Relaxed structures: RaZnPF

The amount of Ba in RaZnPF was varied, by putting it in place of one Ra atom in cells of 32 and 16 atoms. In each cell the atoms and the lattice relaxed.

RaZnPF (P4/nmm), relaxed in PBEsol:
{"group": "P4/nmm", "origin": 2, "cell": {"a": 4.157, "c": 9.638}, "sites": [["F", "2b", 0.25, 0.75, 0.5], ["P", "2c", 0.25, 0.25, 0.1427], ["Ra", "2c", 0.25, 0.25, 0.6738], ["Zn", "2a", 0.25, 0.75, 0]]}

RaZnPF (P4/nmm), relaxed in r2SCAN:
{"group": "P4/nmm", "origin": 2, "cell": {"a": 4.203, "c": 9.791}, "sites": [["F", "2b", 0.25, 0.75, 0.5], ["P", "2c", 0.25, 0.25, 0.1401], ["Ra", "2c", 0.25, 0.25, 0.6726], ["Zn", "2a", 0.25, 0.75, 0]]}

RaZnPF (P4/nmm), relaxed in HISS+SOC:
{"group": "P4/nmm", "origin": 2, "cell": {"a": 4.19, "c": 9.787}, "sites": [["F", "2b", 0.25, 0.75, 0.5], ["P", "2c", 0.25, 0.25, 0.1404], ["Ra", "2c", 0.25, 0.25, 0.6721], ["Zn", "2a", 0.25, 0.75, 0]]}

Ba substituting for Ra in RaZnPF (P4/nmm), 12.5% Ba, relaxed in HSE06:
{"group": "I4mm", "cell": {"a": 8.418, "c": 19.501}, "sites": [["Ba", "2a", 0, 0, 0.1658], ["F", "8d", 0, 0.2463, 0.2482], ["F", "8d", 0, 0.2506, 0.7503], ["P", "2a", 0, 0, 0.4302], ["P", "2a", 0, 0, 0.9286], ["P", "4b", 0, 0.5, 0.4292], ["P", "8c", 0.2491, 0.2491, 0.0715], ["Ra", "2a", 0, 0, 0.6641], ["Ra", "4b", 0, 0.5, 0.1636], ["Ra", "8c", 0.2491, 0.2491, 0.3357], ["Zn", "8d", 0, 0.249, 0.0002], ["Zn", "8d", 0, 0.2509, 0.5006]]}

Ba substituting for Ra in RaZnPF (P4/nmm), 12.5% Ba, relaxed in PBEsol:
{"group": "I4mm", "cell": {"a": 8.304, "c": 19.194}, "sites": [["Ba", "2a", 0, 0, 0.1643], ["F", "8d", 0, 0.2463, 0.2481], ["F", "8d", 0, 0.2506, 0.7503], ["P", "2a", 0, 0, 0.4298], ["P", "2a", 0, 0, 0.9278], ["P", "4b", 0, 0.5, 0.4285], ["P", "8c", 0.2489, 0.2489, 0.0722], ["Ra", "2a", 0, 0, 0.6631], ["Ra", "4b", 0, 0.5, 0.1628], ["Ra", "8c", 0.2489, 0.2489, 0.3366], ["Zn", "8d", 0, 0.2488, 0.0001], ["Zn", "8d", 0, 0.2511, 0.5008]]}

Ba substituting for Ra in RaZnPF (P4/nmm), 12.5% Ba, relaxed in r2SCAN:
{"group": "I4mm", "cell": {"a": 8.393, "c": 19.503}, "sites": [["Ba", "2a", 0, 0, 0.165], ["F", "8d", 0, 0.2461, 0.2481], ["F", "8d", 0, 0.2506, 0.7503], ["P", "2a", 0, 0, 0.4311], ["P", "2a", 0, 0, 0.9291], ["P", "4b", 0, 0.5, 0.4299], ["P", "8c", 0.249, 0.249, 0.0709], ["Ra", "2a", 0, 0, 0.6637], ["Ra", "4b", 0, 0.5, 0.1634], ["Ra", "8c", 0.249, 0.249, 0.336], ["Zn", "8d", 0, 0.2488, 0.0002], ["Zn", "8d", 0, 0.2511, 0.5007]]}

Ba substituting for Ra in RaZnPF (P4/nmm), 12.5% Ba, relaxed in HISS+SOC:
{"group": "I4mm", "cell": {"a": 8.368, "c": 19.508}, "sites": [["Ba", "2a", 0, 0, 0.1658], ["F", "8d", 0, 0.2467, 0.2483], ["F", "8d", 0, 0.2506, 0.7502], ["P", "2a", 0, 0, 0.4306], ["P", "2a", 0, 0, 0.9292], ["P", "4b", 0, 0.5, 0.4297], ["P", "8c", 0.2489, 0.2489, 0.0709], ["Ra", "2a", 0, 0, 0.664], ["Ra", "4b", 0, 0.5, 0.1635], ["Ra", "8c", 0.2492, 0.2492, 0.3358], ["Zn", "8d", 0, 0.249, 0.0001], ["Zn", "8d", 0, 0.2508, 0.5006]]}

Ba substituting for Ra in RaZnPF (P4/nmm), 25% Ba, relaxed in HSE06:
{"group": "I4mm", "cell": {"a": 5.942, "c": 19.443}, "sites": [["Ba", "2a", 0, 0, 0.916], ["F", "8c", 0.2471, 0.2471, 0.9985], ["P", "2a", 0, 0, 0.1793], ["P", "2a", 0, 0, 0.6792], ["P", "4b", 0, 0.5, 0.3222], ["Ra", "2a", 0, 0, 0.4132], ["Ra", "4b", 0, 0.5, 0.0854], ["Zn", "8c", 0.2499, 0.2499, 0.7507]]}

Ba substituting for Ra in RaZnPF (P4/nmm), 25% Ba, relaxed in PBEsol:
{"group": "I4mm", "cell": {"a": 5.859, "c": 19.142}, "sites": [["Ba", "2a", 0, 0, 0.9147], ["F", "8c", 0.2468, 0.2468, 0.9984], ["P", "2a", 0, 0, 0.1787], ["P", "2a", 0, 0, 0.6788], ["P", "4b", 0, 0.5, 0.323], ["Ra", "2a", 0, 0, 0.4124], ["Ra", "4b", 0, 0.5, 0.0863], ["Zn", "8c", 0.25, 0.25, 0.2508]]}

Ba substituting for Ra in RaZnPF (P4/nmm), 25% Ba, relaxed in r2SCAN:
{"group": "I4mm", "cell": {"a": 5.923, "c": 19.44}, "sites": [["Ba", "2a", 0, 0, 0.9151], ["F", "8c", 0.2467, 0.2467, 0.9984], ["P", "2a", 0, 0, 0.1801], ["P", "2a", 0, 0, 0.6801], ["P", "4b", 0, 0.5, 0.3216], ["Ra", "2a", 0, 0, 0.413], ["Ra", "4b", 0, 0.5, 0.0857], ["Zn", "8c", 0.25, 0.25, 0.7509]]}

Ba substituting for Ra in RaZnPF (P4/nmm), 25% Ba, relaxed in HISS+SOC:
{"group": "I4mm", "cell": {"a": 5.909, "c": 19.438}, "sites": [["Ba", "2a", 0, 0, 0.9157], ["F", "8c", 0.2472, 0.2472, 0.9985], ["P", "2a", 0, 0, 0.18], ["P", "2a", 0, 0, 0.6799], ["P", "4b", 0, 0.5, 0.3217], ["Ra", "2a", 0, 0, 0.4132], ["Ra", "4b", 0, 0.5, 0.0854], ["Zn", "8c", 0.2499, 0.2499, 0.7507]]}
